Relaxed structures: P63/mmc Co(0001) on F-43m CuI(110)

10 cells of Co(0001) on 2 of CuI(110), with [1-100] along [1-10]; the film is strained by −0.9% and −2.9% in the plane and +2.1% along its normal. The learned potential PET-MAD placed the film on the substrate, for up to three pairs of terminations. DFT then relaxed up to 6 Å on each side of the interface, with the rest of the substrate held and the rest of the film rigid, and the same atoms of each slab alone.

The interface (Co60Cu18I18), relaxed in r2SCAN+rVV10:
96
Lattice="4.2321 0 0 0 11.9703 0 0 0 43.2" pbc="T T F"
I 2.1 1.431 6.93
I 2.1 7.417 6.93
Cu 4.214 0.667 8.122
Cu 4.214 6.653 8.122
Cu 2.138 2.717 9.113
Cu 2.138 8.703 9.113
I 0.013 4.346 9.245
I 0.013 10.332 9.245
Cu 0.006 5.941 11.246
Cu 0.006 11.926 11.246
I 2.12 1.448 11.368
I 2.12 7.434 11.368
Cu 2.116 2.993 13.442
I 0 4.489 13.442
Cu 2.116 8.978 13.442
I 0 10.474 13.442
Cu 0 0 15.558
I 2.116 1.496 15.558
Cu 0 5.985 15.558
I 2.116 7.481 15.558
Cu 2.116 2.993 17.674
I 0 4.489 17.674
Cu 2.116 8.978 17.674
I 0 10.474 17.674
Cu 4.147 0.077 19.716
Cu 0.068 6.068 19.712
I 2.041 1.515 19.794
I 2.174 7.505 19.794
I 3.928 4.411 21.716
I 0.273 10.394 21.733
Cu 1.762 3.002 22.127
Cu 2.442 8.972 22.122
I 2.238 1.118 23.749
I 1.946 7.088 23.746
Cu 0.524 4.254 24.121
Cu 3.672 10.233 24.14
Co 1.05 0.677 26.12
Co 3.171 1.886 26.101
Co 1.046 3.081 26.146
Co 3.163 4.271 26.1
Co 1.038 5.459 26.149
Co 3.161 6.666 26.108
Co 1.037 7.877 26.108
Co 1.036 10.255 26.108
Co 3.144 9.053 26.154
Co 3.153 11.458 26.153
Co 3.892 0.694 28.081
Co 1.778 1.869 28.078
Co 3.883 3.075 28.077
Co 1.774 4.273 28.088
Co 3.881 5.474 28.077
Co 1.773 6.679 28.074
Co 3.888 7.854 28.084
Co 1.75 9.062 28.081
Co 3.88 10.258 28.085
Co 1.754 11.453 28.079
Co 1.033 3.075 30.149
Co 1.032 5.47 30.147
Co 1.032 0.682 30.156
Co 3.146 1.879 30.161
Co 3.154 4.273 30.159
Co 3.144 6.667 30.161
Co 1.03 7.864 30.156
Co 3.148 9.061 30.152
Co 1.033 10.258 30.158
Co 3.148 11.455 30.151
Co 3.876 0.682 32.138
Co 1.76 1.879 32.138
Co 3.876 3.076 32.138
Co 1.76 4.273 32.138
Co 3.876 5.47 32.138
Co 1.76 6.667 32.138
Co 3.876 7.864 32.138
Co 1.76 9.061 32.138
Co 3.876 10.258 32.138
Co 1.76 11.455 32.138
Co 1.054 0.682 34.182
Co 3.17 1.879 34.182
Co 1.054 3.076 34.182
Co 3.17 4.273 34.182
Co 1.054 5.47 34.182
Co 3.17 6.667 34.182
Co 1.054 7.864 34.182
Co 3.17 9.061 34.182
Co 1.054 10.258 34.182
Co 3.17 11.455 34.182
Co 3.876 0.682 36.226
Co 1.76 1.879 36.226
Co 3.876 3.076 36.226
Co 1.76 4.273 36.226
Co 3.876 5.47 36.226
Co 1.76 6.667 36.226
Co 3.876 7.864 36.226
Co 1.76 9.061 36.226
Co 3.876 10.258 36.226
Co 1.76 11.455 36.226

The strained slab of P63/mmc Co(0001) alone (Co60), relaxed in r2SCAN+rVV10:
60
Lattice="4.2321 0 0 0 11.9703 0 0 0 24" pbc="T T F"
Co 1.036 0.682 6.996
Co 3.152 1.879 6.996
Co 1.036 3.076 6.996
Co 3.152 4.273 6.996
Co 1.036 5.47 6.996
Co 3.152 6.667 6.996
Co 1.036 7.864 6.996
Co 3.152 9.061 6.996
Co 1.036 10.258 6.996
Co 3.152 11.455 6.996
Co 3.877 0.682 8.947
Co 1.761 1.879 8.947
Co 3.877 3.076 8.947
Co 1.761 4.273 8.947
Co 3.877 5.47 8.947
Co 1.761 6.667 8.947
Co 3.877 7.864 8.947
Co 1.761 9.061 8.947
Co 3.877 10.258 8.947
Co 1.761 11.455 8.947
Co 1.027 0.681 11.029
Co 3.143 1.879 11.029
Co 1.027 3.076 11.029
Co 3.143 4.273 11.029
Co 1.027 5.47 11.029
Co 3.143 6.667 11.029
Co 1.027 7.864 11.029
Co 3.143 9.061 11.029
Co 1.027 10.258 11.029
Co 3.143 11.455 11.029
Co 3.865 0.681 13.022
Co 1.749 1.879 13.022
Co 3.865 3.076 13.022
Co 1.749 4.273 13.022
Co 3.865 5.47 13.022
Co 1.749 6.667 13.022
Co 3.865 7.864 13.022
Co 1.749 9.061 13.022
Co 3.865 10.258 13.022
Co 1.749 11.455 13.022
Co 1.044 0.681 15.066
Co 3.16 1.879 15.066
Co 1.044 3.076 15.066
Co 3.16 4.273 15.066
Co 1.044 5.47 15.066
Co 3.16 6.667 15.066
Co 1.044 7.864 15.066
Co 3.16 9.061 15.066
Co 1.044 10.258 15.066
Co 3.16 11.455 15.066
Co 3.865 0.681 17.109
Co 1.749 1.879 17.109
Co 3.865 3.076 17.109
Co 1.749 4.273 17.109
Co 3.865 5.47 17.109
Co 1.749 6.667 17.109
Co 3.865 7.864 17.109
Co 1.749 9.061 17.109
Co 3.865 10.258 17.109
Co 1.749 11.455 17.109
